Relaxed structures from a DFT study of the reaction O-ZnEt* + H2O → O-Zn(OH)* + C2H6 (co-reactant's ligand exchange; following O-H* + ZnEt2 → O-ZnEt* + C2H6; the grafted Zn is bonded to one O and two OH of the surface) on hydroxylated β-Ga2O3(010), with 5.8 terminal OH and 5.8 bridging OH per nm²

They can include metastable forms and reference structures, such as a clean host or a free molecule. Learned potentials proposed many of the starting structures, and made any amorphous part.

A slab (Ga48H32O89Zn), relaxed in r2SCAN+rVV10 with the first 64 atoms held:
170
Lattice="11.595 0 0 -2.9132 11.8541 0 0 0 27.5" pbc="T T F"
H 0.086 2.013 6
H 5.876 2.017 6.003
H 3.481 5.823 6.08
H 9.279 5.826 6.08
H 0.776 6.104 6.14
H 6.575 6.106 6.142
H 3.143 9.469 6.338
H 8.938 9.467 6.337
O 2.661 6.245 6.366
O 8.458 6.245 6.366
O -0.102 5.953 6.536
O 5.697 5.956 6.538
O 2.764 10.25 6.752
O 8.56 10.249 6.75
O -0.211 1.915 6.909
O 5.583 1.913 6.912
H -0.789 7.461 7.334
H 5.008 7.463 7.335
H 4.661 0.448 7.402
H 10.461 0.448 7.402
H -1.98 11.414 7.382
H 3.818 11.414 7.382
H 4.384 3.201 7.571
H 10.173 3.206 7.567
Ga 0.117 4.928 8.009
Ga 5.914 4.929 8.009
Ga 2.827 6.977 7.999
Ga 8.624 6.977 8
O 1.466 0.061 8.066
O 7.262 0.062 8.067
O -1.32 7.886 8.054
O 4.476 7.888 8.054
O 1.3 11.826 8.138
O 7.098 11.827 8.137
O 1.547 3.789 8.156
O 7.344 3.789 8.156
O 4.306 3.982 8.152
O 10.102 3.982 8.155
O 1.374 8.075 8.206
O 7.172 8.075 8.206
Ga 1.709 9.922 8.244
Ga 7.506 9.922 8.244
Ga 1.116 1.959 8.26
Ga 6.912 1.959 8.261
Ga 2.921 4.041 9.534
Ga 8.717 4.042 9.535
Ga 4.236 1.048 9.644
Ga 10.034 1.049 9.644
O 2.686 2.036 9.598
O 8.483 2.036 9.598
O 0.06 5.902 9.586
O 5.857 5.903 9.587
O 2.857 5.961 9.554
O 8.654 5.961 9.554
Ga -0.03 7.827 9.558
Ga 5.768 7.827 9.558
O 0.17 9.834 9.603
O 5.967 9.835 9.604
Ga -1.381 10.825 9.586
Ga 4.416 10.825 9.586
O 2.834 9.941 9.747
O 8.632 9.941 9.747
O 0.026 1.931 9.768
O 5.823 1.93 9.769
O 4.141 3.967 11.048
Ga 5.761 4.817 11.041
O -1.288 7.867 11.046
O 4.499 7.901 11.043
O 7.339 3.841 11.136
O 1.538 3.853 11.14
O 9.937 3.984 11.075
Ga -0.046 4.843 11.08
Ga 2.905 6.998 11.075
Ga 8.693 6.997 11.075
O 1.332 8.004 11.141
O 7.13 8.017 11.133
O 4.398 11.818 11.149
O 4.275 0.047 11.187
O 10.08 0.047 11.185
Ga 1.322 1.872 11.225
Ga 7.134 1.875 11.22
Ga 1.549 9.989 11.207
Ga 7.356 9.991 11.212
O -1.399 11.82 11.155
O 5.814 5.908 12.511
Ga 2.966 4.041 12.562
Ga 8.794 4.041 12.63
O 0.05 5.879 12.599
O 2.843 5.969 12.611
O 8.601 5.964 12.596
Ga -0.113 7.801 12.568
Ga 5.676 7.822 12.561
O 0.101 9.8 12.644
O 5.904 9.804 12.644
Ga 4.35 1.067 12.727
Ga 10.159 1.059 12.728
O 8.583 2.047 12.654
O 2.762 2.051 12.664
O 2.715 9.93 12.733
O 8.524 9.955 12.738
Ga -1.461 10.822 12.712
Ga 4.328 10.8 12.69
O 0.167 1.941 12.756
O 5.972 1.911 12.751
O 4.273 3.933 13.99
Ga 5.863 4.836 13.99
O -1.384 7.861 14.023
O 7.418 3.88 14.146
O 9.998 4.058 14.133
Ga 0.023 4.869 14.134
Ga 2.849 7.005 14.13
Ga 8.633 6.962 14.131
O 4.414 7.924 14.076
O 7.099 7.993 14.121
O 4.282 0.023 14.246
Ga 7.245 1.886 14.235
O 1.62 3.909 14.206
O 1.269 7.945 14.156
Ga 1.45 9.949 14.211
Ga 7.266 9.974 14.226
O 4.39 11.795 14.242
O 10.089 0.029 14.251
Ga 1.418 1.905 14.276
O -1.418 11.838 14.269
O 5.786 5.934 15.385
Ga 3.209 4 15.51
Ga -0.27 7.849 15.537
Ga 5.688 7.788 15.496
O 8.589 2.127 15.622
O 0.129 5.966 15.632
O 0.072 9.703 15.584
O 5.864 9.668 15.643
O 5.919 1.914 15.749
O 0.062 1.967 15.688
O 2.844 2.164 15.654
Ga 8.827 4.042 15.737
O 2.869 5.907 15.665
O 8.632 6.015 15.716
O 2.763 9.825 15.735
O 8.554 9.904 15.743
Ga 4.266 1.014 15.807
Ga 10.037 1.045 15.802
Ga -1.383 10.797 15.803
Ga 4.402 10.753 15.77
H -0.094 2.797 16.194
H -0.35 5.464 16.342
H 6.478 1.456 16.417
H 3.408 6.26 16.386
H 9.188 6.514 16.381
H 2.213 10.205 16.453
H 8.018 10.32 16.46
O 10.397 4.049 16.847
O 4.22 4.208 17.147
Zn 5.952 5.256 17.135
O -1.292 7.577 17.062
O 4.43 0.015 17.313
O 7.516 4.157 17.276
O 4.36 11.791 17.275
O 7.29 11.847 17.272
O 5.444 7.265 17.355
O -1.215 11.51 17.449
H 7.302 3.247 17.506
H -1.64 8.38 17.461
H 0.913 0.153 17.707
H 4.189 3.413 17.688
H 0.62 11.705 17.662
H 3.509 11.671 17.725
H 6.417 11.725 17.674
H 10.169 4.078 17.781
H 5.556 7.914 18.055
